Relaxed point defects in Mg2OTe (P4/nmm)

Each is one defect in a periodic cell, named by the atoms that it adds and removes. Nearby atoms may have rearranged, and its site needn't be the most stable one. Unless it was free, the lattice is the bulk crystal's, which may come from another functional.

One O vacancy (Mg32O15Te16, charge +2), loosely relaxed in r2SCAN:
63
Lattice="-8.1195 -8.1195 0 8.1195 -8.1195 0 0 -8.1195 8.5305" pbc="T T T"
Mg -3.068 -13.166 0.117
Mg -5.05 -11.182 0.09
Mg -1.046 -11.144 0.088
Mg 3.069 -11.144 0.09
Mg -3.026 -9.159 0.117
Mg 5.051 -9.16 0.116
Mg -3.026 -5.048 0.118
Mg -1.046 -3.063 0.087
O 1.013 -11.12 0.538
O -2.999 -7.104 0.543
O 1.01 -7.103 0.504
O 5.029 -7.103 0.538
O 1.013 -3.087 0.537
O -3.045 -11.162 0.648
O 5.075 -11.163 0.647
Mg 1.015 -7.102 2.495
Mg -3.035 -15.223 2.598
Mg -7.104 -11.158 2.596
Mg 1.016 -11.168 2.596
Mg -3.045 -7.103 2.602
Te -0.975 -17.209 2.748
Te -0.974 -13.233 2.744
Mg -3.041 -11.165 2.711
Mg 5.079 -11.16 2.711
Te -5.105 -9.094 2.747
Te 3.015 -13.23 2.75
Te -5.1 -13.231 2.88
Te -0.977 -9.099 2.883
Te 3.017 -9.094 2.885
Te -0.977 -5.11 2.885
Mg 1.021 -15.221 3.113
Te 1.01 -19.275 5.682
Te -3.041 -15.227 5.687
Te 5.061 -15.227 5.68
Te -3.056 -11.161 5.652
Te 1.01 -11.168 5.68
Te 5.061 -11.157 5.654
Mg -1.094 -9.211 5.85
Mg -1.052 -17.29 5.937
Mg 3.07 -17.285 5.938
Te 1.003 -15.224 5.88
Mg -1.053 -13.156 5.938
Mg 3.07 -13.161 5.938
Mg -5.008 -13.122 5.852
Mg 7.025 -13.115 5.851
Mg 3.11 -9.204 5.853
Te 1.003 -7.105 6.28
O -1.074 -21.26 7.926
O -5.029 -17.3 7.931
O -5.03 -13.146 7.931
O -1.074 -9.185 7.926
O -1.044 -17.279 7.992
O 3.065 -17.275 7.994
O -1.044 -13.167 7.993
O 3.066 -13.17 7.994
Mg 1.01 -21.066 8.191
Mg -4.818 -15.223 8.173
Mg 6.838 -15.223 8.158
Mg 1.01 -9.378 8.195
Mg 1.012 -17.254 8.48
Mg -1.021 -15.223 8.458
Mg 3.043 -15.223 8.468
Mg 1.012 -13.191 8.479

One O vacancy (Mg32O15Te16, charge +1, atomic moments summing to 0.3 μB), relaxed in r2SCAN:
63
Lattice="-8.1195 -8.1195 0 8.1195 -8.1195 0 0 -8.1195 8.5305" pbc="T T T"
Mg -5.062 -11.174 0.036
Mg -1.033 -11.15 0.041
Mg 3.057 -11.151 0.037
Mg -1.033 -3.056 0.04
Mg -3.062 -13.176 0.069
Mg -3.032 -9.149 0.068
Mg 5.057 -9.149 0.069
Mg -3.032 -5.057 0.068
O 1.015 -11.14 0.55
O 1.014 -7.103 0.513
O 5.045 -7.103 0.544
O 1.015 -3.067 0.549
O -3.047 -11.162 0.608
O 5.073 -11.164 0.607
O -3.019 -7.103 0.553
Mg 1.015 -7.103 2.538
Mg -3.04 -15.222 2.606
Mg -7.103 -11.161 2.61
Mg 1.017 -11.164 2.611
Mg -3.044 -7.103 2.614
Mg -3.042 -11.164 2.674
Mg 5.077 -11.161 2.673
Te -0.999 -17.238 2.781
Mg 1.022 -15.222 2.836
Te -1.001 -13.205 2.783
Te 3.04 -13.198 2.806
Te -5.079 -9.128 2.803
Te -5.091 -13.216 2.867
Te -0.988 -9.114 2.861
Te 3.03 -9.111 2.869
Te -0.991 -5.091 2.863
Te 1.008 -19.279 5.695
Te -3.045 -15.221 5.706
Te 5.062 -15.22 5.697
Te -3.056 -11.174 5.678
Te 1.01 -11.172 5.696
Te 5.064 -11.159 5.68
Te 1.005 -15.221 5.754
Mg -1.036 -17.271 5.919
Mg 3.056 -17.271 5.916
Mg -5.045 -13.156 5.883
Mg -1.036 -13.175 5.919
Mg 3.056 -13.175 5.915
Mg 7.058 -13.147 5.88
Mg -1.06 -9.179 5.879
Mg 3.075 -9.171 5.884
Te 1.005 -7.102 6.031
O -1.053 -21.28 7.948
O -1.053 -9.164 7.948
O -5.051 -17.28 7.956
O -1.029 -17.266 7.98
O 3.053 -17.264 7.978
O -5.051 -13.165 7.955
O -1.029 -13.18 7.98
O 3.053 -13.181 7.977
Mg -4.938 -15.223 8.335
Mg 6.959 -15.222 8.32
Mg 1.009 -21.192 8.377
Mg 1.009 -9.253 8.378
Mg 1.013 -17.255 8.499
Mg -1.019 -15.223 8.475
Mg 3.043 -15.223 8.475
Mg 1.013 -13.191 8.499

One Te vacancy (Mg32O16Te15, charge +2), relaxed in r2SCAN:
63
Lattice="-8.1195 -8.1195 0 8.1195 -8.1195 0 0 -8.1195 8.5305" pbc="T T T"
Mg -3.043 -13.194 0.005
Mg -3.043 -9.124 0.005
Mg 5.076 -9.127 0.011
Mg -3.042 -5.077 0.001
Mg 1.017 -9.152 0.089
Mg -1.033 -7.1 0.081
Mg 3.069 -7.101 0.084
Mg 1.02 -5.05 0.093
O 1.015 -15.221 0.464
O 1.02 -7.102 0.464
O -3.043 -11.159 0.56
O 1.018 -11.177 0.56
O 5.077 -11.163 0.56
O -3.057 -7.1 0.565
O 5.096 -7.1 0.564
O 1.018 -3.022 0.561
Mg 1.018 -15.219 2.454
Mg -3.011 -15.218 2.623
Mg -3.039 -11.16 2.62
Mg 1.02 -11.184 2.618
Mg 5.078 -11.164 2.619
Mg -7.098 -11.134 2.619
Mg -3.062 -7.1 2.623
Mg 1.02 -7.104 2.605
Te -5.065 -13.194 2.806
Te -1.017 -9.133 2.802
Te 3.057 -9.13 2.806
Te -1.013 -5.072 2.801
Te -0.967 -17.208 2.909
Te -0.969 -13.235 2.906
Te 3.006 -13.238 2.909
Te -5.111 -9.079 2.91
Te 1.009 -7.102 5.64
Te 1.012 -19.196 5.698
Te -2.96 -15.224 5.698
Te 4.978 -15.222 5.687
Te -3.047 -11.161 5.668
Te 1.011 -11.239 5.696
Te 5.072 -11.159 5.664
Mg -1.113 -17.344 5.907
Mg 3.137 -17.344 5.909
Mg -5.07 -13.183 5.898
Mg 7.091 -13.181 5.897
Mg -1.109 -13.097 5.907
Mg 3.134 -13.097 5.907
Mg -1.031 -9.138 5.896
Mg 3.053 -9.138 5.897
O -0.987 -17.219 7.935
O 3.018 -17.221 7.937
O -0.983 -13.22 7.935
O 3.019 -13.217 7.936
O -1.024 -21.301 7.955
O -5.066 -17.254 7.957
O -5.066 -13.184 7.958
O -1.027 -9.138 7.954
Mg 1.016 -21.303 8.481
Mg -1.01 -19.279 8.522
Mg 3.041 -19.28 8.521
Mg -5.066 -15.22 8.479
Mg 7.097 -15.22 8.474
Mg -1.009 -11.161 8.519
Mg 3.041 -11.158 8.522
Mg 1.014 -9.137 8.477

One Te vacancy (Mg32O16Te15, charge -2), loosely relaxed in r2SCAN:
63
Lattice="-8.1195 -8.1195 0 8.1195 -8.1195 0 0 -8.1195 8.5305" pbc="T T T"
Mg 0.958 -13.182 0.116
Mg -3.005 -13.117 0.117
Mg 5.114 -9.203 0.112
Mg -7.162 -9.133 0.113
Mg 1.087 -9.097 0.081
Mg -5.14 -7.098 0.137
Mg 1.091 -5.107 0.087
Mg -0.967 -7.101 0.243
O 5.085 -11.312 0.497
O 1.022 -11.141 0.539
O -3.037 -11.009 0.503
O -3.069 -7.098 0.549
O 5.089 -7.101 0.543
O 1.021 -3.057 0.533
O 0.923 -15.218 0.605
O 1.081 -7.105 0.667
Mg 5.045 -11.295 2.541
Mg -3.081 -11.03 2.548
Mg -3.042 -15.219 2.607
Mg -7.126 -11.157 2.588
Mg 0.996 -11.156 2.593
Mg -3.093 -7.097 2.596
Mg 0.807 -15.22 2.729
Mg 1.093 -7.102 2.713
Te -1.132 -17.321 2.789
Te -1.128 -13.119 2.786
Te -1.011 -9.098 2.813
Te -1.014 -5.102 2.809
Te 2.936 -13.262 2.914
Te -5.06 -13.145 2.906
Te 3.069 -9.175 2.902
Te -5.179 -9.057 2.91
Te 0.963 -19.188 5.699
Te -3.056 -15.209 5.713
Te 5.185 -15.208 5.667
Te 0.959 -11.248 5.692
Te 4.987 -11.191 5.741
Te -3.145 -11.121 5.733
Te 0.946 -7.095 5.717
Mg -0.539 -16.736 5.837
Mg -0.443 -13.782 5.845
Mg -5.133 -13.215 5.877
Mg 7.061 -13.115 5.894
Mg -1.06 -9.198 5.894
Mg 2.99 -9.103 5.882
Mg 2.947 -17.004 6.024
Mg 2.936 -13.44 6.035
O -1.023 -21.265 7.946
O -0.912 -17.115 7.908
O -0.902 -13.333 7.902
O -5.143 -13.24 7.95
O -1.023 -9.17 7.946
O -5.142 -17.198 7.955
O 3.104 -17.278 8.074
O 3.112 -13.156 8.082
Mg -3.023 -17.157 8.218
Mg -3.017 -13.282 8.201
Mg -1.002 -19.18 8.328
Mg -0.999 -11.263 8.3
Mg 3.066 -19.327 8.376
Mg 7.063 -15.217 8.371
Mg 3.064 -11.112 8.379
Mg 3.077 -15.219 8.461

One Te vacancy (Mg32O16Te15, charge +1, atomic moments summing to 0.2 μB), relaxed in r2SCAN:
63
Lattice="-8.1195 -8.1195 0 8.1195 -8.1195 0 0 -8.1195 8.5305" pbc="T T T"
Mg 1.017 -9.135 0.049
Mg -1.02 -7.101 0.061
Mg 3.055 -7.1 0.058
Mg 1.018 -5.066 0.052
O 1.016 -15.22 0.503
O 1.019 -7.101 0.521
O -3.042 -11.158 0.559
O 1.017 -11.167 0.553
O 5.078 -11.163 0.559
O -3.053 -7.1 0.562
O 5.088 -7.1 0.558
O 1.017 -3.033 0.553
Mg 1.019 -15.221 2.52
Mg -3.022 -15.219 2.618
Mg -3.039 -11.159 2.62
Mg 1.018 -11.172 2.609
Mg 5.08 -11.165 2.619
Mg -7.101 -11.147 2.609
Mg -3.059 -7.1 2.618
Mg 1.022 -7.102 2.62
Te -5.065 -13.184 2.818
Te -1.014 -9.135 2.815
Te 3.055 -9.139 2.819
Te -1.014 -5.067 2.818
Te -0.974 -17.218 2.894
Te -0.971 -13.224 2.894
Te 3.008 -13.223 2.895
Te -5.109 -9.098 2.898
Te 1.015 -19.241 5.702
Te -3.002 -15.221 5.7
Te 5.024 -15.221 5.685
Te -3.047 -11.162 5.699
Te 1.014 -11.197 5.702
Te 5.069 -11.158 5.697
Te 1.016 -7.103 5.668
Mg -1.002 -17.237 5.898
Mg 3.03 -17.24 5.9
Mg -5.067 -13.182 5.898
Mg -1 -13.204 5.899
Mg 3.027 -13.203 5.899
Mg 7.09 -13.185 5.898
Mg -1.032 -9.137 5.898
Mg 3.054 -9.139 5.897
O -0.992 -17.22 7.947
O 3.024 -17.224 7.949
O -0.99 -13.22 7.949
O 3.024 -13.215 7.949
O -1.019 -21.308 7.962
O -5.07 -17.25 7.961
O -5.071 -13.19 7.962
O -1.021 -9.131 7.961
Mg 1.016 -21.305 8.504
Mg -1.012 -19.274 8.488
Mg 3.044 -19.276 8.492
Mg -3.04 -17.246 8.507
Mg 5.072 -17.248 8.513
Mg -5.07 -15.22 8.501
Mg 7.101 -15.22 8.503
Mg -3.04 -13.194 8.504
Mg 5.073 -13.191 8.508
Mg -1.012 -11.166 8.487
Mg 3.044 -11.164 8.492
Mg 1.016 -9.135 8.5

One Te vacancy (Mg32O16Te15, charge -1, atomic moments summing to 0.3 μB), loosely relaxed in r2SCAN:
63
Lattice="-8.1195 -8.1195 0 8.1195 -8.1195 0 0 -8.1195 8.5305" pbc="T T T"
Mg 0.972 -13.187 0.062
Mg -3.033 -13.14 0.068
Mg 5.087 -9.179 0.065
Mg -7.149 -9.131 0.057
Mg 1.062 -9.116 0.1
Mg -5.115 -7.099 0.062
Mg 1.064 -5.086 0.106
Mg -0.976 -7.101 0.222
O 5.087 -11.258 0.516
O 1.011 -11.158 0.545
O -3.033 -11.063 0.523
O -3.065 -7.099 0.54
O 5.072 -7.1 0.548
O 1.01 -3.04 0.543
O 0.963 -15.22 0.562
O 1.079 -7.103 0.629
Mg -3.065 -15.219 2.612
Mg 0.899 -15.221 2.64
Mg 5.073 -11.26 2.566
Mg 0.976 -11.171 2.598
Mg -7.146 -11.144 2.594
Mg -3.049 -11.064 2.574
Mg -3.096 -7.097 2.588
Mg 1.096 -7.103 2.686
Te -1.072 -17.283 2.843
Te -1.066 -13.159 2.846
Te -1 -9.098 2.826
Te -0.997 -5.1 2.827
Te 2.969 -13.223 2.908
Te -5.065 -13.147 2.873
Te 3.057 -9.178 2.87
Te -5.15 -9.089 2.907
Te 0.962 -19.229 5.708
Te -3.081 -15.215 5.713
Te 5.069 -15.219 5.668
Te -3.09 -11.156 5.736
Te 0.96 -11.204 5.705
Te 5.035 -11.159 5.735
Te 0.98 -7.101 5.697
Mg -0.611 -16.802 5.873
Mg -0.551 -13.687 5.878
Mg -5.117 -13.186 5.888
Mg 7.06 -13.164 5.899
Mg -1.062 -9.152 5.897
Mg 3.007 -9.132 5.891
Mg 2.977 -17.144 5.957
Mg 2.965 -13.301 5.967
O -0.93 -17.14 7.937
O -0.924 -13.305 7.933
O -1.031 -21.293 7.957
O 3.061 -17.266 8.016
O -5.123 -17.222 7.964
O -5.125 -13.216 7.96
O 3.065 -13.169 8.026
O -1.032 -9.145 7.954
Mg -1.006 -19.21 8.331
Mg -3.023 -17.188 8.272
Mg -3.02 -13.253 8.257
Mg -1.004 -11.232 8.313
Mg 3.057 -19.312 8.437
Mg 3.056 -11.126 8.441
Mg 3.07 -15.219 8.454
Mg 7.069 -15.219 8.456

One Mg vacancy (Mg31O16Te16, charge -2), relaxed in r2SCAN:
63
Lattice="-8.1195 -8.1195 0 8.1195 -8.1195 0 0 -8.1195 8.5305" pbc="T T T"
Mg 1.173 -13.347 0.003
Mg -3.034 -13.182 0.011
Mg -5.075 -11.207 0.049
Mg 3.045 -11.12 0.047
Mg 1.003 -9.147 0.01
Mg 5.086 -9.145 0.01
Mg -6.948 -8.978 0.001
Mg -3.2 -8.977 0.001
Mg -3.202 -5.233 0.003
Mg 1.003 -5.06 0.009
O 0.778 -15.222 0.62
O -3.032 -11.182 0.58
O 1.003 -11.148 0.581
O 5.087 -11.144 0.58
O -2.807 -7.104 0.625
O 1.03 -7.104 0.558
O 5.06 -7.104 0.559
O 1.003 -3.059 0.581
Mg -3.035 -15.223 2.624
Mg 0.997 -15.223 2.572
Mg 1.002 -11.186 2.619
Mg 5.094 -11.185 2.617
Mg -7.118 -11.14 2.618
Mg -3.023 -11.141 2.617
Mg -3.021 -7.103 2.576
Mg 1.012 -7.102 2.624
Te -5.075 -13.193 2.834
Te 3.045 -13.203 2.805
Te -5.073 -9.125 2.806
Te 3.041 -9.134 2.836
Te -1.043 -17.264 2.875
Te -1.042 -13.185 2.876
Te -0.977 -9.14 2.874
Te -0.98 -5.065 2.873
Te 5.071 -11.189 5.648
Te -3.045 -11.135 5.647
Te 1.008 -19.259 5.652
Te -3.058 -15.227 5.722
Te 1.014 -15.226 5.698
Te 5.071 -15.224 5.696
Te 1.008 -11.187 5.652
Te 1.019 -7.105 5.716
Mg -1.039 -17.269 5.91
Mg 3.04 -17.264 5.902
Mg -1.039 -13.18 5.911
Mg 3.04 -13.185 5.903
Mg 7.116 -13.179 5.909
Mg -1.002 -9.149 5.909
Mg -5.078 -13.178 5.954
Mg 3.039 -9.151 5.953
O -1.041 -21.3 7.946
O -5.075 -17.488 7.904
O -0.996 -17.266 7.947
O -0.996 -13.182 7.947
O -5.075 -12.959 7.905
O -1.039 -9.145 7.946
O 3.043 -17.242 7.968
O 3.043 -13.205 7.97
Mg -1.017 -19.284 8.522
Mg -0.971 -15.224 8.469
Mg 3.043 -15.224 8.514
Mg 7.06 -15.222 8.466
Mg -1.017 -11.163 8.521

One interstitial O atom (Mg32O17Te16, charge -2), relaxed in r2SCAN:
65
Lattice="-8.1195 -8.1195 0 8.1195 -8.1195 0 0 -8.1195 8.5305" pbc="T T T"
Mg -1.013 -11.167 0.007
Mg -1.015 -3.041 0.007
Mg -0.865 -15.223 0.07
Mg -1.161 -7.104 0.083
Mg 1.116 -13.137 0.211
Mg -7.004 -9.191 0.208
Mg -3.14 -9.194 0.211
Mg 3.044 -7.103 0.25
Mg -3.14 -5.015 0.215
O -3.012 -11.33 0.506
O 0.991 -11.006 0.508
O 5.106 -10.998 0.509
O 0.989 -3.201 0.507
O 1.163 -15.224 0.637
O -3.183 -7.105 0.638
O 5.155 -7.104 0.637
O 0.938 -7.104 0.652
Te 3.056 -12.833 2.523
Te -5.064 -9.497 2.516
Mg -7.152 -11.358 2.564
Mg -2.982 -11.364 2.561
Mg 0.968 -10.969 2.565
Mg 5.14 -10.965 2.564
Mg -2.936 -15.222 2.651
Mg 0.92 -7.104 2.665
Te -5.065 -13.277 2.842
Te 3.056 -9.055 2.844
Te -0.875 -17.209 2.873
Mg 1.478 -15.225 2.867
Te -0.876 -13.235 2.874
Te -1.137 -9.1 2.876
Mg -3.513 -7.107 2.88
Te -1.136 -5.111 2.871
O 3.027 -15.227 4.254
Te 1.068 -19.147 5.647
Mg 3.035 -16.783 5.647
Mg 3.035 -13.666 5.645
Te 1.065 -11.293 5.642
Te -3.1 -11.033 5.649
Te -3.119 -15.229 5.688
Te 5.02 -11.289 5.651
Te 1.086 -7.106 5.701
Mg -5.074 -13.103 5.869
Mg 3.043 -9.224 5.866
Mg -1.207 -17.327 5.965
Te 0.64 -15.222 6.022
Te 5.44 -15.222 6.002
Mg -1.21 -13.122 5.966
Mg 7.293 -13.122 5.958
Mg -0.828 -9.204 5.957
O -5.072 -17.327 7.881
O 3.041 -17.109 7.895
O 3.04 -13.337 7.894
O -5.072 -13.119 7.884
O -0.854 -21.28 8.015
O -1.176 -17.291 8.021
O -1.177 -13.155 8.022
O -0.855 -9.167 8.014
Mg 0.959 -17.156 8.331
Mg 5.132 -17.155 8.32
Mg -5.07 -15.224 8.273
Mg 0.958 -13.29 8.33
Mg 5.132 -13.291 8.319
Mg 3.046 -19.138 8.422
Mg 3.046 -11.309 8.42

One interstitial Te atom (Mg32O16Te17, charge -2), relaxed in r2SCAN:
65
Lattice="-8.1195 -8.1195 0 8.1195 -8.1195 0 0 -8.1195 8.5305" pbc="T T T"
Mg 1.136 -13.085 0.045
Mg -6.984 -9.244 0.046
Mg -3.166 -9.241 0.044
Mg -3.167 -4.967 0.044
Mg 3.046 -11.001 0.097
Mg 3.045 -3.209 0.099
O 1.123 -15.224 0.442
O -3.155 -7.104 0.441
Mg 3.047 -7.104 0.399
O -2.97 -11.35 0.507
O 0.946 -10.976 0.507
O 5.149 -10.978 0.508
O 0.945 -3.232 0.509
O 0.951 -7.104 0.777
O 5.145 -7.104 0.776
Te 3.046 -12.782 2.286
Te -5.07 -9.547 2.287
Mg 1.086 -15.224 2.423
Mg -3.108 -7.106 2.42
Mg -7.152 -11.321 2.572
Mg -2.984 -11.317 2.568
Mg 0.964 -11.007 2.57
Mg 5.139 -11.009 2.569
Mg -2.933 -15.222 2.755
Mg 0.919 -7.102 2.756
Te -0.888 -17.23 2.902
Te -5.064 -13.265 2.881
Te -0.889 -13.219 2.901
Te -1.131 -9.112 2.901
Te 3.054 -9.058 2.881
Te -1.131 -5.098 2.897
Te 3.052 -15.229 4.247
Te 1.043 -19.161 5.615
Te -3.109 -15.225 5.649
Te 1.041 -11.281 5.616
Te 5.042 -11.282 5.614
Te -3.075 -11.04 5.617
Te 1.081 -7.104 5.649
Mg -5.078 -13.085 5.771
Mg 3.041 -9.244 5.773
Mg -1.166 -17.315 5.955
Mg -1.163 -13.132 5.954
Mg 7.253 -13.134 5.954
Mg -0.869 -9.191 5.954
Mg 3.046 -17.179 6.102
Mg 3.043 -13.269 6.102
Te 0.613 -15.223 6.256
Te 5.481 -15.222 6.261
O -5.075 -17.323 7.754
O -5.075 -13.125 7.752
O -0.826 -21.239 8.014
O -1.204 -17.321 8.016
O -1.204 -13.127 8.015
O -0.827 -9.207 8.013
O 3.043 -17.153 8.086
Mg -5.076 -15.225 8.117
O 3.042 -13.295 8.086
Mg -0.849 -23.343 8.427
Mg -1.186 -15.224 8.417
Mg -1.014 -19.281 8.521
Mg 0.911 -17.131 8.496
Mg 5.185 -17.135 8.497
Mg 0.91 -13.316 8.497
Mg 5.184 -13.314 8.497
Mg -1.014 -11.166 8.521

One interstitial Te atom (Mg32O16Te17, charge -1, atomic moments summing to 0.6 μB), loosely relaxed in r2SCAN:
65
Lattice="-8.1195 -8.1195 0 8.1195 -8.1195 0 0 -8.1195 8.5305" pbc="T T T"
Mg -2.976 -13.262 0.018
Mg 1.104 -13.106 0.046
Mg -1.024 -11.15 0.021
Mg -7.025 -9.209 0.029
Mg 5.154 -9.055 0.025
Mg -0.897 -15.213 0.108
Mg 3.02 -3.159 0.054
Mg 3.031 -11.041 0.157
Mg 3.037 -7.1 0.35
O -3.118 -7.103 0.369
O 1.101 -15.215 0.475
O -3.007 -11.28 0.525
O 0.949 -11.003 0.516
O 5.122 -11.041 0.537
O 0.939 -3.207 0.49
O 0.945 -7.101 0.714
O 5.122 -7.1 0.781
Te 3.009 -12.889 2.35
Te -5.135 -9.456 2.287
Mg -2.965 -7.091 2.315
Mg 1.168 -15.214 2.486
Mg -7.175 -11.298 2.545
Mg -3.016 -11.262 2.587
Mg 5.125 -11.061 2.601
Mg 0.951 -11.04 2.577
Mg 0.923 -7.1 2.713
Mg -2.982 -15.221 2.766
Te -0.919 -17.206 2.88
Te -5.071 -13.246 2.863
Te -0.924 -13.227 2.882
Te -1.1 -9.116 2.895
Te 3.053 -9.084 2.861
Te -1.096 -5.088 2.901
Te 3.453 -15.328 4.353
Te 1.009 -19.198 5.592
Te -3.106 -15.226 5.644
Te 1.019 -11.255 5.609
Te 5.032 -11.276 5.625
Te -3.069 -11.054 5.618
Te 1.073 -7.101 5.646
Mg -5.081 -13.092 5.788
Mg 3.036 -9.223 5.772
Mg -1.142 -17.323 5.912
Mg -1.143 -13.129 5.91
Mg 7.249 -13.121 5.987
Mg -0.877 -9.187 5.973
Mg 2.991 -17.296 6.142
Te 0.7 -15.219 6.121
Mg 2.997 -13.231 6.09
Te 5.502 -15.198 6.338
O -5.087 -17.316 7.759
O -5.086 -13.12 7.78
O -0.87 -21.235 8.045
O -1.165 -17.309 7.975
O -1.173 -13.138 7.972
O -0.879 -9.194 8.034
O 3.037 -17.186 8.108
Mg -5.097 -15.22 8.142
O 3.031 -13.267 8.079
Mg -1.155 -15.222 8.286
Mg -3.149 -17.339 8.506
Mg 0.915 -17.152 8.516
Mg 0.916 -13.294 8.488
Mg -3.151 -13.103 8.516
Mg -1.026 -11.173 8.521

One interstitial Mg atom (Mg33O16Te16, charge +2), relaxed in r2SCAN:
65
Lattice="-8.1195 -8.1195 0 8.1195 -8.1195 0 0 -8.1195 8.5305" pbc="T T T"
Mg -3.034 -13.18 0.142
Mg 3.047 -11.194 0.096
Mg -5.074 -11.133 0.095
Mg 1.009 -9.147 0.139
Mg 5.085 -9.147 0.144
Mg 3.047 -7.104 0.106
Mg 1.009 -5.061 0.142
O 0.982 -15.224 0.42
O -3.008 -7.104 0.424
O 1.006 -11.193 0.577
O 5.091 -11.193 0.577
O -3.03 -11.135 0.579
O 1.008 -7.104 0.613
O 5.089 -7.103 0.615
O 1.006 -3.015 0.579
Mg 0.814 -15.223 2.377
Mg -2.839 -7.103 2.382
Mg -7.148 -11.163 2.636
Mg -2.99 -11.164 2.635
Mg 0.973 -11.163 2.634
Mg 5.13 -11.163 2.634
Mg -3.04 -15.223 2.672
Te 3.05 -13.174 2.67
Te -5.072 -9.153 2.672
Mg 1.023 -7.104 2.669
Te -1.007 -17.255 2.854
Te -5.068 -13.162 2.858
Te -1.007 -13.192 2.855
Te 3.05 -9.164 2.861
Te -1.011 -9.136 2.853
Te -1.011 -5.074 2.855
Mg 3.042 -15.225 4.266
Te 1.014 -19.278 5.671
Te -3.017 -15.223 5.669
Te -3.047 -11.158 5.669
Te 1.013 -11.17 5.67
Te 5.072 -11.17 5.666
Te 0.981 -7.106 5.668
Mg -1.024 -17.306 5.892
Te 0.985 -15.223 5.851
Te 5.099 -15.222 5.851
Mg -5.077 -13.194 5.856
Mg -1.021 -13.142 5.892
Mg 7.107 -13.141 5.891
Mg -1.014 -9.187 5.891
Mg 3.044 -9.135 5.856
Mg 3.046 -17.451 6.147
Mg 3.043 -12.997 6.148
O -1.043 -21.299 7.947
O -5.074 -17.264 7.911
O -0.988 -17.268 7.948
O -5.074 -13.182 7.911
O -0.988 -13.18 7.948
O -1.044 -9.148 7.947
O 3.047 -17.285 8.103
O 3.046 -13.162 8.104
Mg 1.003 -21.306 8.398
Mg -3.029 -17.26 8.402
Mg -5.073 -15.224 8.41
Mg -0.982 -15.224 8.417
Mg 7.073 -15.224 8.413
Mg -3.029 -13.188 8.4
Mg 1.003 -9.142 8.395
Mg -1.014 -19.283 8.526
Mg -1.013 -11.164 8.524

One interstitial Mg atom (Mg33O16Te16, charge +1, atomic moments summing to 0.3 μB), loosely relaxed in r2SCAN:
65
Lattice="-8.1195 -8.1195 0 8.1195 -8.1195 0 0 -8.1195 8.5305" pbc="T T T"
Mg -3.03 -13.18 0.132
Mg 3.054 -11.194 0.128
Mg -5.065 -11.135 0.13
Mg 1.012 -9.139 0.146
Mg 5.089 -9.148 0.129
Mg 3.038 -7.104 0.078
Mg 1.012 -5.069 0.145
O 0.984 -15.224 0.391
O -3.014 -7.105 0.44
O -3.003 -11.151 0.56
O 0.994 -11.184 0.564
O 5.116 -11.177 0.56
O 5.084 -7.105 0.593
O 0.993 -3.025 0.564
O 1.016 -7.104 0.666
Mg 0.79 -15.223 2.341
Mg -2.885 -7.105 2.412
Mg -2.952 -11.167 2.618
Mg 0.968 -11.182 2.621
Mg 5.165 -11.156 2.618
Mg -7.152 -11.147 2.621
Mg -3.044 -15.225 2.652
Te 3.123 -13.095 2.678
Te -5.001 -9.235 2.68
Mg 1.043 -7.102 2.7
Te -1.005 -17.268 2.864
Te -1.008 -13.178 2.868
Te -5.061 -13.149 2.861
Te 3.053 -9.173 2.861
Te -0.99 -9.129 2.856
Te -0.994 -5.077 2.863
Mg 2.826 -15.222 4.158
Te 1.003 -19.293 5.68
Te -3.055 -15.214 5.681
Te -3.027 -11.176 5.695
Te 0.997 -11.173 5.681
Te 5.096 -11.165 5.697
Te 0.989 -7.096 5.689
Te 5.012 -15.211 5.78
Mg -1.012 -17.267 5.899
Mg -5.073 -13.175 5.859
Mg -1.014 -13.181 5.899
Mg 7.089 -13.171 5.872
Mg -1.03 -9.156 5.871
Mg 3.046 -9.154 5.863
Te 1.012 -15.219 6.033
Mg 3.054 -17.449 6.135
Mg 3.055 -12.997 6.135
O -1.041 -21.314 7.934
O -5.072 -17.269 7.919
O -5.071 -13.179 7.915
O -1.041 -9.133 7.933
O -0.994 -17.257 7.962
O -0.995 -13.191 7.961
O 3.053 -17.299 8.103
O 3.055 -13.149 8.102
Mg 1.007 -21.301 8.397
Mg -3.028 -17.265 8.424
Mg -5.069 -15.224 8.41
Mg 7.074 -15.224 8.39
Mg -3.028 -13.183 8.425
Mg 1.006 -9.147 8.396
Mg -1.011 -19.283 8.46
Mg -0.98 -15.224 8.466
Mg -1.012 -11.164 8.46

O in place of one Mg atom (Mg31O17Te16, charge +2), loosely relaxed in r2SCAN:
64
Lattice="-8.1195 -8.1195 0 8.1195 -8.1195 0 0 -8.1195 8.5305" pbc="T T T"
Mg 1.009 -9.146 0.023
Mg -0.958 -15.159 0.098
Mg -3.034 -9.111 0.06
Mg -1.034 -7.091 0.111
Mg 1.021 -5.076 0.052
Mg 1.01 -13.201 0.219
Mg 5.115 -9.135 0.176
O 1.036 -15.188 0.298
Mg 3.057 -11.205 0.266
Mg -7.115 -9.06 0.326
O 5.168 -11.203 0.519
O -3.112 -7.051 0.539
O 1.062 -7.119 0.515
O 5.056 -7.033 0.491
O 0.985 -3.07 0.525
O -3.05 -11.15 0.558
O 0.968 -11.111 0.603
O 0.878 -17.331 2.463
Mg -3.104 -14.962 2.538
Mg -3.092 -6.826 2.522
Mg -2.798 -11.338 2.573
Mg 5.171 -11.319 2.556
Mg -7.212 -11.211 2.561
Mg 1.118 -7.111 2.596
Mg 0.902 -11.098 2.653
Te -0.86 -13.313 2.782
Te -5.091 -12.973 2.827
Te 3 -13.031 2.795
Te -1.179 -9.029 2.773
Te -0.93 -5.129 2.821
Te 3.246 -9.074 2.919
Te -1.192 -17.142 3.023
Te 2.642 -16.595 3.552
Te 1.079 -15.313 5.541
Te 4.868 -15.324 5.516
Te 1.048 -7.138 5.501
Te -2.959 -11.19 5.635
Te 0.91 -19.243 5.659
Te -3.074 -15.192 5.712
Te 5.101 -11.198 5.743
Te 0.961 -11.12 5.654
Mg -1.016 -13.208 5.784
Mg 3.008 -13.092 5.834
Mg 7.191 -13.231 5.897
Mg -5.171 -13.101 5.918
Mg -1.101 -17.232 5.964
Mg 3.029 -9.153 6.028
Mg -1.011 -9.04 5.999
Mg 3.105 -17.578 6.157
O -1.038 -21.318 7.916
O -0.942 -13.271 7.859
O 3.005 -13.199 7.893
O -5.097 -13.116 7.941
O -1.015 -17.193 7.966
O -5.065 -17.265 8.129
O 3.075 -17.315 8.096
O -1.031 -9.079 8.059
Mg -3.039 -13.179 8.295
Mg -0.977 -11.165 8.301
Mg -1.012 -19.279 8.402
Mg -5.134 -15.163 8.419
Mg 3.07 -15.233 8.403
Mg 5.069 -13.148 8.422
Mg 3.02 -11.179 8.477
